Relaxed structures from a DFT study of CHC adsorbed on Al/Co-terminated CoAl(110)

They can include metastable forms and reference structures, such as a clean host or a free molecule. Learned potentials proposed many of the starting structures, and made any amorphous part.

A slab (Al32C2Co32H), relaxed in rev-vdW-DF2 with the first 32 atoms held:
67
Lattice="9.8332 0 0 -3.2777 9.2708 0 0 0 22.5" pbc="T T F"
Al 0 0 6
Co 2.458 0 6
Al 4.917 0 6
Co 7.375 0 6
Co -0.819 2.318 6
Al 1.639 2.318 6
Co 4.097 2.318 6
Al 6.555 2.318 6
Al -1.639 4.635 6
Co 0.819 4.635 6
Al 3.278 4.635 6
Co 5.736 4.635 6
Co -2.458 6.953 6
Al 0 6.953 6
Co 2.458 6.953 6
Al 4.917 6.953 6
Co 0.819 1.159 8.007
Al 3.278 1.159 8.007
Co 5.736 1.159 8.007
Al 8.194 1.159 8.007
Al 0 3.477 8.007
Co 2.458 3.477 8.007
Al 4.917 3.477 8.007
Co 7.375 3.477 8.007
Co -0.819 5.794 8.007
Al 1.639 5.794 8.007
Co 4.097 5.794 8.007
Al 6.555 5.794 8.007
Al -1.639 8.112 8.007
Co 0.819 8.112 8.007
Al 3.278 8.112 8.007
Co 5.736 8.112 8.007
Al 0.003 0 10.019
Co 2.456 0.004 9.995
Co -0.812 2.318 9.999
Al 1.637 2.314 10.018
Co 4.086 2.315 10.009
Al 6.562 2.312 10.017
Al -1.636 4.633 10.004
Co 0.836 4.635 10.014
Al 3.284 4.637 10.018
Co 5.728 4.642 10.015
Co 2.458 6.936 10.02
Al -0.007 6.96 10.009
Al 4.921 6.955 10.024
Co 7.371 6.956 9.995
Al 1.642 9.267 10.002
Co 4.104 9.265 9.995
Co 5.755 1.112 11.934
Co 0.834 1.154 11.943
Co 7.411 3.474 11.936
Co -0.83 5.778 11.918
Co 0.833 8.131 11.921
Co 5.754 8.113 11.946
Co 2.549 3.484 12.015
Co 4.177 5.751 12.027
Al 3.299 1.142 12.146
Al 8.204 1.157 12.135
Al 4.998 3.399 12.121
Al 0.031 3.485 12.129
Al 6.59 5.784 12.135
Al -1.617 8.102 12.13
Al 3.284 8.08 12.109
Al 1.55 5.846 12.161
C 2.955 4.647 13.318
C 3.187 5.864 13.774
H 3.177 6.417 14.71

A slab (Al32C2Co32H), relaxed in rev-vdW-DF2 with the first 32 atoms held:
67
Lattice="9.8332 0 0 -3.2777 9.2708 0 0 0 22.5" pbc="T T F"
Al 0 0 6
Co 2.458 0 6
Al 4.917 0 6
Co 7.375 0 6
Co -0.819 2.318 6
Al 1.639 2.318 6
Co 4.097 2.318 6
Al 6.555 2.318 6
Al -1.639 4.635 6
Co 0.819 4.635 6
Al 3.278 4.635 6
Co 5.736 4.635 6
Co -2.458 6.953 6
Al 0 6.953 6
Co 2.458 6.953 6
Al 4.917 6.953 6
Co 0.819 1.159 8.007
Al 3.278 1.159 8.007
Co 5.736 1.159 8.007
Al 8.194 1.159 8.007
Al 0 3.477 8.007
Co 2.458 3.477 8.007
Al 4.917 3.477 8.007
Co 7.375 3.477 8.007
Co -0.819 5.794 8.007
Al 1.639 5.794 8.007
Co 4.097 5.794 8.007
Al 6.555 5.794 8.007
Al -1.639 8.112 8.007
Co 0.819 8.112 8.007
Al 3.278 8.112 8.007
Co 5.736 8.112 8.007
Co 7.361 0.005 9.994
Al 9.816 0.012 10.012
Al 1.635 2.317 9.982
Co 4.107 2.303 9.993
Al 6.555 2.318 10.014
Co 9.005 2.329 9.994
Al -1.628 4.646 10.038
Al 3.297 4.622 10.019
Co 5.753 4.631 9.993
Co 0.825 4.651 10.039
Co 2.445 6.943 10.039
Co -2.458 6.956 10.006
Al -0.002 6.955 10.01
Al 4.916 6.957 9.982
Co -0.822 9.269 10.006
Al 1.633 9.257 10.038
Co 0.823 1.213 11.916
Co 5.742 1.164 11.949
Co 2.464 3.38 11.91
Co 7.372 3.469 11.949
Co 4.19 5.821 11.91
Co 5.686 8.091 11.916
Co -0.786 5.906 12.031
Co 0.725 8.043 12.031
Al 3.282 1.122 12.143
Al 8.207 1.15 12.13
Al -0.001 3.502 12.127
Al 4.907 3.483 12.125
Al 6.592 5.803 12.143
Al 3.253 8.104 12.127
Al -1.761 8.198 12.094
Al 1.857 5.64 12.228
C 0.599 6.529 13.339
C -0.483 7.295 13.551
H -0.939 7.617 14.495

A slab (Al32C2Co32H), relaxed in rev-vdW-DF2 with the first 32 atoms held:
67
Lattice="9.8332 0 0 -3.2777 9.2708 0 0 0 22.5" pbc="T T F"
Al 0 0 6
Co 2.458 0 6
Al 4.917 0 6
Co 7.375 0 6
Co -0.819 2.318 6
Al 1.639 2.318 6
Co 4.097 2.318 6
Al 6.555 2.318 6
Al -1.639 4.635 6
Co 0.819 4.635 6
Al 3.278 4.635 6
Co 5.736 4.635 6
Co -2.458 6.953 6
Al 0 6.953 6
Co 2.458 6.953 6
Al 4.917 6.953 6
Co 0.819 1.159 8.007
Al 3.278 1.159 8.007
Co 5.736 1.159 8.007
Al 8.194 1.159 8.007
Al 0 3.477 8.007
Co 2.458 3.477 8.007
Al 4.917 3.477 8.007
Co 7.375 3.477 8.007
Co -0.819 5.794 8.007
Al 1.639 5.794 8.007
Co 4.097 5.794 8.007
Al 6.555 5.794 8.007
Al -1.639 8.112 8.007
Co 0.819 8.112 8.007
Al 3.278 8.112 8.007
Co 5.736 8.112 8.007
Al 4.915 0.017 10.004
Co 7.374 0.001 9.996
Al 1.626 2.303 10.018
Co 4.06 2.344 10.023
Al 6.539 2.313 10.004
Co 9.001 2.308 9.989
Al -1.638 4.636 10.035
Co 0.837 4.623 10.018
Co 5.736 4.639 10.001
Al 3.287 4.652 10.018
Co -2.436 6.937 10.017
Al 0 6.952 10.035
Co 2.462 6.969 9.989
Al 4.928 6.962 10.007
Co -0.823 9.27 10.001
Al 6.551 9.257 10.007
Co 0.789 1.107 11.926
Co 5.713 1.175 11.934
Co 7.31 3.444 11.928
Co 4.136 5.84 11.926
Co 5.744 8.106 11.942
Co 0.829 8.184 11.928
Co 2.406 3.514 12.019
Co -0.807 5.785 12.031
Al 3.264 1.177 12.133
Al -0.123 3.377 12.055
Al 4.895 3.484 12.133
Al 6.564 5.792 12.145
Al 1.691 5.943 12.055
Al -1.634 8.104 12.145
Al 8.16 1.13 12.159
Al 3.293 8.154 12.159
C 1.388 4.234 13.26
C 0.288 5.011 13.518
H -0.064 5.259 14.528
